Relaxed structures from a DFT study of the aqueous equilibrium [SbF2(OH)4]⁻ + HF ⇌ [SbF3(OH)3]⁻ + H2O

They can include metastable forms and fragments. Learned potentials proposed many of the starting structures.

A dissolved species (3 F, 3 H, 3 O and 1 Sb atoms, charge -1, singlet), relaxed in B3LYP-D4 in a continuum of water:
10
pbc="F F F"
Sb -0.059 -0.055 -0.448
F -1.39 -1.17 -1.382
F -0.478 1.322 -1.795
F 1.235 -0.745 -1.767
O -1.564 0.543 0.696
O 1.273 1.238 0.254
O 0.496 -1.585 0.686
H -1.257 1.24 1.301
H -0.049 -1.609 1.492
H 1.792 0.821 0.963

A dissolved species (3 F, 3 H, 3 O and 1 Sb atoms, charge -1, singlet), relaxed in B3LYP-D4 in a continuum of water:
10
pbc="F F F"
Sb 0.335 -0.187 -0.004
F 1.718 0.91 -0.901
F 1.744 -0.624 1.303
F 1.047 -1.691 -1.061
O -0.231 1.386 1.063
O -0.825 -1.4 1.043
O -0.928 0.092 -1.509
H 0.289 2.17 0.816
H -1.67 -1.53 0.58
H -1.48 0.873 -1.33

A dissolved species (3 F, 3 H, 3 O and 1 Sb atoms, charge -1, singlet), relaxed in B3LYP-D4 in a continuum of water:
10
pbc="F F F"
Sb 0.197 -0.202 -0.11
F 1.549 0.622 -1.298
F 1.718 -0.603 1.092
F 0.651 -1.898 -1.004
O -0.1 1.551 0.769
O -1.037 -1.122 1.131
O -1.208 -0.009 -1.489
H 0.457 2.236 0.361
H -0.565 -1.419 1.927
H -1.662 0.844 -1.379

A dissolved species (3 F, 3 H, 3 O and 1 Sb atoms, charge -1, singlet), relaxed in B3LYP-D4 in a continuum of water:
10
pbc="F F F"
Sb -0.097 -0.318 -0.079
F -0.282 -0.396 1.893
F 0.067 -0.31 -2.047
F -0.75 -2.172 -0.175
O 0.574 1.553 -0.071
O -2.011 0.173 -0.232
O 1.696 -1.148 0.062
H -2.09 1.14 -0.302
H 2.371 -0.452 0.128
H 0.522 1.931 0.823

A dissolved species with 12 outer waters (3 F, 27 H, 15 O and 1 Sb atoms, charge -1, singlet), relaxed in B3LYP-D4 in a continuum of water:
46
pbc="F F F"
Sb 1.179 -0.434 -0.708
F 1.886 1.206 -1.592
F 3.04 -1.073 -0.799
F 1.047 -1.16 -2.552
O 1.48 0.365 1.058
O 0.731 -2.199 0.045
O -0.673 0.192 -0.99
H 1.821 1.302 1.061
H -0.223 -2.269 0.354
H -1.06 0.666 -0.187
O -1.43 1.825 -3.023
H -2.397 1.852 -3.07
H -1.213 1.191 -2.293
O -1.757 -2.508 0.939
H -1.852 -1.813 1.63
H -2.269 -2.191 0.161
O 0.939 -0.82 3.434
H 1.232 -1.737 3.236
H 1.178 -0.337 2.605
O 1.895 -3.215 2.324
H 1.418 -4.043 2.486
H 1.534 -2.879 1.469
O -0.269 3.736 0.873
H -0.606 4.617 1.097
H -0.121 3.741 -0.112
O -1.854 1.453 0.987
H -1.76 0.878 1.78
H -1.318 2.264 1.132
O 0.353 3.538 -1.75
H -0.388 3.123 -2.246
H 0.998 2.807 -1.681
O -1.682 -0.532 2.898
H -2.232 -0.558 3.694
H -0.743 -0.67 3.203
O 0.222 0.352 -4.768
H -0.422 0.92 -4.294
H 0.573 -0.218 -4.058
O -2.705 -1.566 -1.497
H -1.97 -0.912 -1.413
H -3.513 -1.032 -1.526
O 1.471 -4.49 -1.294
H 1.207 -3.659 -0.834
H 1.966 -4.988 -0.627
O 2.296 2.916 1.324
H 2.59 3.028 2.241
H 1.4 3.331 1.285
